Relaxed surfaces of Ca2Pt8Si (Amm2)

Miller indices refer to the conventional cell with roughly a = 4.3 Å, b = 17.6 Å, c = 5.4 Å. A slab's termination, or an adsorbate's site, needn't be the most stable one. Unless it was free, the lattice is the bulk crystal's, which may come from another functional.

A (151) slab (8 Ca, 32 Pt and 4 Si atoms), relaxed in r2SCAN with the first 22 atoms held:
44
Lattice="6.868 0 0 3.082 12.0631 0 0 0 23.8129" pbc="T T F"
Pt 7.563 8.349 9.92
Si 7.041 1.762 10.491
Ca 3.074 10.542 10.874
Pt 6.516 10.667 11.002
Pt 4.768 1.135 11.147
Pt 7.323 5.997 11.127
Pt 2.826 7.187 11.114
Pt 5.192 8.391 11.109
Pt 6.04 3.698 11.258
Ca 2.598 3.832 11.377
Pt 1.927 0.814 11.483
Pt 4.957 6.047 12.33
Si 7.516 11.523 12.901
Ca 7.336 8.24 13.284
Pt 3.91 8.365 13.412
Pt 4.717 3.695 13.538
Pt 7.087 4.885 13.524
Pt 2.586 6.089 13.519
Pt 5.243 10.896 13.557
Pt 3.434 1.396 13.668
Ca 6.86 1.53 13.788
Pt 9.27 10.575 13.893
Pt 3.446 10.815 7.84
Si 2.679 4.018 8.254
Ca 2.586 0.692 8.611
Pt 6.069 0.946 8.597
Pt 3.096 8.38 8.728
Pt 5.488 9.552 8.728
Pt 7.877 10.691 8.708
Pt 7.403 3.431 8.802
Pt 1.857 6.014 8.866
Pt 4.553 3.115 9.01
Ca 5.178 6.158 9.07
Pt 2.4 3.8 14.827
Si 4.784 9.199 15.445
Ca 4.772 5.922 15.571
Pt 8.072 6.089 15.747
Pt 2.515 8.469 15.732
Pt 2.005 1.475 15.938
Pt 4.532 2.507 15.897
Pt 6.863 3.608 15.883
Pt 3.935 11.248 15.978
Ca 7.244 11.311 16
Pt 6.707 8.295 16.158

A (151) slab (8 Ca, 32 Pt and 4 Si atoms), relaxed in r2SCAN with the first 22 atoms held:
44
Lattice="6.868 0 0 3.082 12.0631 0 0 0 23.8129" pbc="T T F"
Pt 3.446 10.815 6.59
Si 2.679 4.018 7.004
Pt 6.069 0.946 7.347
Ca 2.586 0.692 7.361
Pt 3.096 8.38 7.478
Pt 5.488 9.552 7.478
Pt 7.877 10.691 7.458
Pt 7.403 3.431 7.552
Pt 1.857 6.014 7.616
Pt 4.553 3.115 7.76
Ca 5.178 6.158 7.82
Pt 7.563 8.349 8.67
Si 7.041 1.762 9.241
Ca 3.074 10.542 9.624
Pt 6.516 10.667 9.752
Pt 4.768 1.135 9.897
Pt 7.323 5.997 9.877
Pt 2.826 7.187 9.864
Pt 5.192 8.391 9.859
Pt 6.04 3.698 10.008
Ca 2.598 3.832 10.127
Pt 1.927 0.814 10.233
Pt 4.969 6.04 11.099
Si 7.535 11.538 11.614
Ca 7.304 8.275 12.006
Pt 4.017 8.439 12.138
Pt 4.761 3.694 12.308
Pt 7.156 4.835 12.267
Pt 2.603 6.211 12.307
Pt 5.281 10.913 12.285
Pt 3.429 1.389 12.43
Ca 6.855 1.51 12.457
Pt 9.256 10.588 12.635
Pt 2.453 3.845 13.56
Si 4.807 9.207 14.222
Ca 4.822 5.928 14.315
Pt 2.545 8.423 14.407
Pt 8.053 6.067 14.512
Pt 6.903 3.552 14.618
Pt 1.973 1.52 14.654
Pt 4.538 2.508 14.652
Pt 3.96 11.268 14.696
Ca 7.25 11.331 14.73
Pt 6.744 8.308 14.906

A (151) slab (8 Ca, 32 Pt and 4 Si atoms), relaxed in r2SCAN with the first 22 atoms held:
44
Lattice="6.868 0 0 3.082 12.0631 0 0 0 23.8129" pbc="T T F"
Pt 6.707 8.295 6.405
Pt 2.005 1.475 6.625
Pt 3.935 11.248 6.585
Ca 7.244 11.311 6.563
Pt 4.532 2.507 6.666
Pt 6.863 3.608 6.68
Pt 8.072 6.089 6.816
Pt 2.515 8.469 6.831
Ca 4.772 5.922 6.992
Si 4.784 9.199 7.118
Pt 2.4 3.8 7.736
Pt 9.27 10.575 8.67
Ca 6.86 1.53 8.775
Pt 3.434 1.396 8.895
Pt 4.717 3.695 9.025
Pt 7.087 4.885 9.039
Pt 2.586 6.089 9.043
Pt 5.243 10.896 9.006
Pt 3.91 8.365 9.151
Ca 7.336 8.24 9.279
Si 7.516 11.523 9.662
Pt 4.957 6.047 10.233
Pt 1.854 0.807 11.013
Ca 2.585 3.811 11.141
Pt 5.938 3.682 11.318
Pt 4.665 1.169 11.399
Pt 7.316 5.933 11.437
Pt 2.809 7.184 11.459
Pt 5.179 8.372 11.454
Pt 6.505 10.662 11.539
Ca 3.07 10.515 11.663
Si 6.98 1.734 12.026
Pt 7.529 8.272 12.697
Ca 5.15 6.129 13.492
Pt 4.506 3.076 13.565
Pt 7.358 3.396 13.725
Pt 1.836 5.98 13.703
Pt 3.077 8.352 13.848
Pt 5.465 9.536 13.822
Pt 7.86 10.649 13.83
Ca 2.548 0.663 13.902
Pt 6.029 0.911 13.928
Si 2.63 3.972 14.305
Pt 3.425 10.8 14.708

A (151) slab with H added as an adsorbate (8 Ca, 1 H, 32 Pt and 4 Si atoms), relaxed in r2SCAN with the first 22 atoms held:
45
Lattice="6.868 0 0 3.082 12.0631 0 0 0 23.8129" pbc="T T F"
Pt 3.446 10.815 6.59
Si 2.679 4.018 7.004
Pt 6.069 0.946 7.347
Ca 2.586 0.692 7.361
Pt 3.096 8.38 7.478
Pt 5.488 9.552 7.478
Pt 7.877 10.691 7.458
Pt 7.403 3.431 7.552
Pt 1.857 6.014 7.616
Pt 4.553 3.115 7.76
Ca 5.178 6.158 7.82
Pt 7.563 8.349 8.67
Si 7.041 1.762 9.241
Ca 3.074 10.542 9.624
Pt 6.516 10.667 9.752
Pt 4.768 1.135 9.897
Pt 7.323 5.997 9.877
Pt 2.826 7.187 9.864
Pt 5.192 8.391 9.859
Pt 6.04 3.698 10.008
Ca 2.598 3.832 10.127
Pt 1.927 0.814 10.233
Pt 4.964 6.04 11.103
Si 7.538 11.537 11.616
Ca 7.3 8.283 12.006
Pt 4.025 8.448 12.135
Pt 4.783 3.692 12.326
Pt 7.15 4.858 12.281
Pt 2.599 6.231 12.322
Pt 5.292 10.92 12.297
Pt 3.441 1.403 12.416
Ca 6.844 1.522 12.456
Pt 9.262 10.598 12.639
Pt 2.445 3.857 13.537
Si 4.806 9.203 14.228
Ca 4.841 5.913 14.322
Pt 2.548 8.417 14.398
Pt 8.048 6.071 14.526
Pt 1.985 1.504 14.608
Pt 4.495 2.492 14.696
Pt 6.961 3.536 14.673
Pt 3.956 11.259 14.713
Ca 7.265 11.334 14.741
Pt 6.75 8.319 14.907
H 5.782 2.939 15.787

A (151) slab with H added as an adsorbate (8 Ca, 1 H, 32 Pt and 4 Si atoms), relaxed in r2SCAN with the first 22 atoms held:
45
Lattice="6.868 0 0 3.082 12.0631 0 0 0 23.8129" pbc="T T F"
Pt 6.707 8.295 6.405
Pt 2.005 1.475 6.625
Pt 3.935 11.248 6.585
Ca 7.244 11.311 6.563
Pt 4.532 2.507 6.666
Pt 6.863 3.608 6.68
Pt 8.072 6.089 6.816
Pt 2.515 8.469 6.831
Ca 4.772 5.922 6.992
Si 4.784 9.199 7.118
Pt 2.4 3.8 7.736
Pt 9.27 10.575 8.67
Ca 6.86 1.53 8.775
Pt 3.434 1.396 8.895
Pt 4.717 3.695 9.025
Pt 7.087 4.885 9.039
Pt 2.586 6.089 9.043
Pt 5.243 10.896 9.006
Pt 3.91 8.365 9.151
Ca 7.336 8.24 9.279
Si 7.516 11.523 9.662
Pt 4.957 6.047 10.233
Pt 1.864 0.804 11.023
Ca 2.587 3.804 11.136
Pt 5.936 3.682 11.313
Pt 4.684 1.172 11.414
Pt 7.32 5.928 11.428
Pt 2.816 7.175 11.463
Pt 5.18 8.373 11.453
Pt 6.522 10.656 11.548
Ca 3.079 10.512 11.661
Si 6.984 1.735 12.028
Pt 7.548 8.265 12.672
Pt 4.49 3.08 13.547
Ca 5.156 6.133 13.495
Pt 7.354 3.422 13.699
Pt 1.813 5.985 13.707
Pt 5.485 9.502 13.833
Pt 7.882 10.605 13.836
Ca 2.576 0.638 13.9
Pt 5.988 0.903 13.927
Pt 3.091 8.361 13.854
Si 2.625 3.98 14.302
Pt 3.459 10.788 14.74
H 6.936 0.327 15.348

A (151) slab with H added as an adsorbate (8 Ca, 1 H, 32 Pt and 4 Si atoms), relaxed in r2SCAN with the first 22 atoms held:
45
Lattice="6.868 0 0 3.082 12.0631 0 0 0 23.8129" pbc="T T F"
Pt 3.446 10.815 6.59
Si 2.679 4.018 7.004
Pt 6.069 0.946 7.347
Ca 2.586 0.692 7.361
Pt 3.096 8.38 7.478
Pt 5.488 9.552 7.478
Pt 7.877 10.691 7.458
Pt 7.403 3.431 7.552
Pt 1.857 6.014 7.616
Pt 4.553 3.115 7.76
Ca 5.178 6.158 7.82
Pt 7.563 8.349 8.67
Si 7.041 1.762 9.241
Ca 3.074 10.542 9.624
Pt 6.516 10.667 9.752
Pt 4.768 1.135 9.897
Pt 7.323 5.997 9.877
Pt 2.826 7.187 9.864
Pt 5.192 8.391 9.859
Pt 6.04 3.698 10.008
Ca 2.598 3.832 10.127
Pt 1.927 0.814 10.233
Pt 4.979 6.043 11.108
Si 7.546 11.536 11.611
Ca 7.335 8.275 11.995
Pt 4.02 8.43 12.149
Pt 4.786 3.694 12.323
Pt 7.169 4.863 12.284
Pt 2.614 6.202 12.306
Pt 5.289 10.921 12.281
Pt 3.436 1.387 12.43
Ca 6.864 1.511 12.455
Pt 9.272 10.59 12.636
Pt 2.452 3.819 13.535
Si 4.881 9.246 14.178
Ca 4.822 5.933 14.323
Pt 2.617 8.503 14.481
Pt 6.894 3.559 14.596
Pt 8.124 6.038 14.575
Pt 1.968 1.508 14.659
Pt 4.531 2.502 14.662
Pt 3.959 11.26 14.709
Ca 7.272 11.354 14.734
Pt 6.775 8.308 14.876
H 2.094 7.173 15.563

A (151) slab with H added as an adsorbate (8 Ca, 1 H, 32 Pt and 4 Si atoms), relaxed in r2SCAN with the first 22 atoms held:
45
Lattice="6.868 0 0 3.082 12.0631 0 0 0 23.8129" pbc="T T F"
Pt 3.446 10.815 6.59
Si 2.679 4.018 7.004
Pt 6.069 0.946 7.347
Ca 2.586 0.692 7.361
Pt 3.096 8.38 7.478
Pt 5.488 9.552 7.478
Pt 7.877 10.691 7.458
Pt 7.403 3.431 7.552
Pt 1.857 6.014 7.616
Pt 4.553 3.115 7.76
Ca 5.178 6.158 7.82
Pt 7.563 8.349 8.67
Si 7.041 1.762 9.241
Ca 3.074 10.542 9.624
Pt 6.516 10.667 9.752
Pt 4.768 1.135 9.897
Pt 7.323 5.997 9.877
Pt 2.826 7.187 9.864
Pt 5.192 8.391 9.859
Pt 6.04 3.698 10.008
Ca 2.598 3.832 10.127
Pt 1.927 0.814 10.233
Pt 4.962 6.041 11.097
Si 7.502 11.542 11.624
Ca 7.29 8.272 12.015
Pt 4.005 8.431 12.141
Pt 4.742 3.686 12.293
Pt 7.134 4.836 12.272
Pt 2.59 6.203 12.295
Pt 5.255 10.893 12.347
Pt 3.4 1.376 12.465
Ca 6.853 1.512 12.468
Pt 9.243 10.573 12.594
Pt 2.433 3.85 13.545
Si 4.797 9.291 14.208
Ca 4.805 5.961 14.305
Pt 2.529 8.446 14.403
Pt 8.035 6.097 14.499
Pt 6.888 3.577 14.634
Pt 1.956 1.547 14.693
Pt 4.516 2.553 14.654
Pt 3.833 11.339 14.738
Ca 7.37 11.345 14.789
Pt 6.715 8.339 14.907
H 9.834 11.636 16.051

A (151) slab with O added as an adsorbate (8 Ca, 1 O, 32 Pt and 4 Si atoms), relaxed in r2SCAN with the first 22 atoms held:
45
Lattice="6.868 0 0 3.082 12.0631 0 0 0 23.8129" pbc="T T F"
Pt 6.707 8.295 6.405
Pt 2.005 1.475 6.625
Pt 3.935 11.248 6.585
Ca 7.244 11.311 6.563
Pt 4.532 2.507 6.666
Pt 6.863 3.608 6.68
Pt 8.072 6.089 6.816
Pt 2.515 8.469 6.831
Ca 4.772 5.922 6.992
Si 4.784 9.199 7.118
Pt 2.4 3.8 7.736
Pt 9.27 10.575 8.67
Ca 6.86 1.53 8.775
Pt 3.434 1.396 8.895
Pt 4.717 3.695 9.025
Pt 7.087 4.885 9.039
Pt 2.586 6.089 9.043
Pt 5.243 10.896 9.006
Pt 3.91 8.365 9.151
Ca 7.336 8.24 9.279
Si 7.516 11.523 9.662
Pt 4.957 6.047 10.233
Pt 1.856 0.776 11.04
Ca 2.588 3.805 11.172
Pt 5.992 3.704 11.296
Pt 4.646 1.179 11.38
Pt 7.338 5.968 11.417
Pt 5.218 8.355 11.44
Pt 2.824 7.209 11.464
Pt 6.5 10.656 11.537
Ca 3.037 10.465 11.675
Si 6.947 1.695 11.982
Pt 7.536 8.246 12.771
Pt 4.532 3.157 13.506
Ca 5.192 6.146 13.503
Pt 7.3 3.337 13.632
Pt 1.89 5.849 13.669
Pt 5.398 9.512 13.808
Pt 5.899 0.897 13.877
Pt 3.069 8.245 13.911
Pt 7.726 10.668 13.869
Ca 2.421 0.791 14.128
Si 2.682 3.887 14.473
Pt 3.324 10.774 14.602
O 1.796 2.786 15.282

A (151) slab with O added as an adsorbate (8 Ca, 1 O, 32 Pt and 4 Si atoms), relaxed in r2SCAN with the first 22 atoms held:
45
Lattice="6.868 0 0 3.082 12.0631 0 0 0 23.8129" pbc="T T F"
Pt 3.446 10.815 6.59
Si 2.679 4.018 7.004
Pt 6.069 0.946 7.347
Ca 2.586 0.692 7.361
Pt 3.096 8.38 7.478
Pt 5.488 9.552 7.478
Pt 7.877 10.691 7.458
Pt 7.403 3.431 7.552
Pt 1.857 6.014 7.616
Pt 4.553 3.115 7.76
Ca 5.178 6.158 7.82
Pt 7.563 8.349 8.67
Si 7.041 1.762 9.241
Ca 3.074 10.542 9.624
Pt 6.516 10.667 9.752
Pt 4.768 1.135 9.897
Pt 7.323 5.997 9.877
Pt 2.826 7.187 9.864
Pt 5.192 8.391 9.859
Pt 6.04 3.698 10.008
Ca 2.598 3.832 10.127
Pt 1.927 0.814 10.233
Pt 4.99 6.064 11.104
Si 7.492 11.511 11.625
Ca 7.252 8.225 12.046
Pt 4.766 3.722 12.296
Pt 7.179 4.828 12.256
Pt 2.639 6.216 12.317
Pt 4.143 8.44 12.256
Pt 5.206 10.991 12.342
Pt 3.455 1.382 12.412
Ca 6.829 1.527 12.401
Pt 9.189 10.489 12.594
Pt 2.485 3.815 13.518
Ca 4.866 5.934 14.307
Pt 2.497 8.338 14.349
Si 4.442 9.662 14.3
Pt 8.099 5.95 14.524
Pt 4.595 2.448 14.612
Pt 6.939 3.525 14.622
Pt 2.036 1.561 14.654
Pt 3.465 11.711 14.667
Ca 7.179 11.315 14.809
Pt 6.874 8.078 15.035
O 5.656 9.672 15.411
